Relaxed structures: P63mc CdS(11-20) on Pmn21 AgCd2GaS4(100)

1 cell of CdS(11-20) on 1 of AgCd2GaS4(100), with [0001] along [001]; the film is strained by −2.2% and −4.0% in the plane and +3.8% along its normal. The learned potential PET-MAD placed the film on the substrate, for up to three pairs of terminations. DFT then relaxed up to 6 Å on each side of the interface, with the rest of the substrate held and the rest of the film rigid, and the same atoms of each slab alone.

The interface (6 Ag, 30 Cd, 6 Ga and 42 S atoms), relaxed in r2SCAN+rVV10:
84
Lattice="6.6091 0 0 0 6.9023 0 0 0 56" pbc="T T F"
S 2.26 1.436 6.973
S 5.91 5.937 7.069
Ga 0.283 0.88 7.7
Ag 3.529 6.31 7.682
Cd 3.299 2.227 9.126
Cd 0.031 4.655 9.103
S 5.863 2.232 9.153
S 2.572 4.667 9.356
S 2.583 0.946 11.222
S 5.599 5.622 11.225
Ga 3.32 5.684 11.249
Ag 0.047 1.029 11.314
S 2.567 4.667 13.141
Cd 3.335 2.244 13.256
Cd 0.03 4.659 13.301
S 5.872 2.236 13.416
Ga 0.011 1.214 15.312
S 2.287 1.226 15.312
Ag 3.312 5.79 15.312
S 5.847 5.974 15.312
S 5.872 2.236 17.208
Cd 0.03 4.659 17.323
Cd 3.335 2.244 17.368
S 2.567 4.667 17.483
S 2.542 0.928 19.38
Ag 0.008 1.112 19.38
Ga 3.316 5.688 19.38
S 5.591 5.676 19.38
S 2.567 4.667 21.276
Cd 3.335 2.244 21.391
Cd 0.03 4.659 21.436
S 5.872 2.236 21.551
Ga 0.011 1.214 23.447
S 2.287 1.226 23.447
Ag 3.312 5.79 23.447
S 5.847 5.974 23.447
S 5.857 2.276 25.295
Cd 3.327 2.228 25.513
Cd 0.038 4.684 25.465
S 2.573 4.657 25.642
Ag 0.038 1.087 27.357
S 2.565 0.932 27.534
Ga 3.339 5.701 27.52
S 5.607 5.669 27.532
S 2.569 4.652 29.429
Cd 3.447 2.224 29.541
S 5.929 2.169 29.526
Cd 6.597 4.547 29.563
Cd 3.367 5.754 31.628
Cd 0.034 1.153 31.673
S 2.574 1.227 31.683
S 5.886 5.649 31.702
S 5.893 2.179 33.846
Cd 3.372 2.279 33.831
Cd 0.063 4.562 33.837
S 2.591 4.676 33.776
Cd 0.065 1.114 35.985
S 2.589 1.202 35.965
S 5.883 5.633 35.971
Cd 3.354 5.708 35.957
S 5.898 2.2 38.114
Cd 3.379 2.252 38.113
Cd 0.074 4.59 38.114
S 2.594 4.642 38.113
Cd 0.074 1.139 40.268
S 2.594 1.191 40.267
Cd 3.379 5.703 40.267
S 5.898 5.651 40.267
S 5.898 2.2 42.421
Cd 3.379 2.252 42.421
Cd 0.074 4.59 42.422
S 2.594 4.642 42.421
Cd 0.093 1.095 44.527
Cd 3.398 5.745 44.526
S 2.618 1.237 44.603
S 5.924 5.605 44.606
S 5.909 2.134 46.686
S 2.604 4.709 46.684
Cd 3.363 2.306 46.804
Cd 0.059 4.535 46.807
Cd 0.427 0.713 48.414
Cd 3.731 6.126 48.413
S 2.696 1.358 49.024
S 6 5.484 49.027

The strained slab of P63mc CdS(11-20) alone (18 Cd and 18 S atoms), relaxed in r2SCAN+rVV10:
36
Lattice="6.6091 0 0 0 6.9023 0 0 0 30.72" pbc="T T F"
S 2.687 1.363 6.601
S 5.992 5.483 6.602
Cd 0.419 0.712 7.217
Cd 3.724 6.134 7.212
Cd 3.358 2.314 8.82
Cd 0.054 4.534 8.819
S 5.902 2.134 8.945
S 2.598 4.715 8.942
S 2.617 1.24 11.022
S 5.921 5.604 11.024
Cd 0.093 1.093 11.1
Cd 3.396 5.749 11.1
S 5.898 2.2 13.206
Cd 3.379 2.252 13.205
Cd 0.074 4.59 13.206
S 2.594 4.642 13.205
Cd 0.074 1.139 15.36
S 2.594 1.191 15.359
Cd 3.379 5.703 15.359
S 5.898 5.651 15.359
S 5.898 2.2 17.513
Cd 3.379 2.252 17.512
Cd 0.074 4.59 17.514
S 2.594 4.642 17.512
Cd 0.093 1.095 19.619
Cd 3.398 5.745 19.618
S 2.618 1.237 19.695
S 5.924 5.605 19.698
S 5.909 2.134 21.778
S 2.604 4.709 21.776
Cd 3.363 2.306 21.896
Cd 0.059 4.535 21.899
Cd 0.427 0.713 23.506
Cd 3.731 6.126 23.505
S 2.696 1.358 24.116
S 6 5.484 24.119

The interface (6 Ag, 30 Cd, 6 Ga and 42 S atoms), relaxed in r2SCAN+rVV10:
84
Lattice="6.6091 0 0 0 6.9023 0 0 0 56" pbc="T T F"
S 2.684 4.896 6.923
S 5.941 2.275 7.482
Cd 0.461 4.504 7.778
Cd 3.536 2.828 7.851
Ag 3.234 5.634 9.268
Ga 0.045 1.249 9.364
S 2.342 1.209 9.36
S 5.837 6.006 9.375
S 5.892 2.262 11.279
Cd 3.35 2.215 11.44
Cd 0.034 4.694 11.382
S 2.581 4.654 11.538
S 2.542 0.928 13.44
Ag 0.008 1.112 13.44
Ga 3.316 5.688 13.44
S 5.591 5.676 13.44
S 2.567 4.667 15.336
Cd 3.335 2.244 15.451
Cd 0.03 4.659 15.496
S 5.872 2.236 15.611
Ga 0.011 1.214 17.507
S 2.287 1.226 17.507
Ag 3.312 5.79 17.507
S 5.847 5.974 17.507
S 5.872 2.236 19.403
Cd 0.03 4.659 19.519
Cd 3.335 2.244 19.563
S 2.567 4.667 19.679
S 2.542 0.928 21.575
Ag 0.008 1.112 21.575
Ga 3.316 5.688 21.575
S 5.591 5.676 21.575
S 2.567 4.667 23.471
Cd 3.335 2.244 23.586
Cd 0.03 4.659 23.631
S 5.872 2.236 23.746
Ga 0.006 1.204 25.628
S 2.284 1.225 25.639
S 5.852 5.96 25.647
Ag 3.301 5.778 25.671
S 5.851 2.259 27.486
Cd 3.322 2.204 27.714
Cd 0.03 4.667 27.668
S 2.565 4.634 27.845
Ag 0.031 1.055 29.534
S 2.555 0.91 29.734
S 5.596 5.644 29.736
Ga 3.328 5.677 29.725
S 2.556 4.626 31.63
S 5.916 2.139 31.713
Cd 3.435 2.201 31.743
Cd 6.585 4.516 31.767
Cd 3.345 5.723 33.834
Cd 0.015 1.125 33.863
S 2.553 1.199 33.877
S 5.866 5.622 33.898
Cd 3.339 2.242 36.035
S 5.863 2.158 36.031
Cd 0.042 4.54 36.033
S 2.568 4.639 35.98
Cd 0.037 1.1 38.164
S 2.557 1.152 38.163
S 5.861 5.613 38.164
Cd 3.342 5.665 38.163
Cd 3.342 2.213 40.317
S 5.861 2.162 40.318
Cd 0.037 4.551 40.318
S 2.557 4.604 40.317
Cd 0.037 1.1 42.472
S 2.557 1.152 42.471
S 5.861 5.613 42.472
Cd 3.342 5.665 42.471
Cd 3.362 2.255 44.577
Cd 0.056 4.508 44.578
S 5.887 2.115 44.656
S 2.581 4.649 44.654
S 2.568 1.219 46.734
S 5.872 5.546 46.736
Cd 0.023 1.045 46.857
Cd 3.327 5.718 46.854
Cd 3.694 2.636 48.463
Cd 0.391 4.126 48.464
S 5.963 1.994 49.077
S 2.659 4.771 49.074
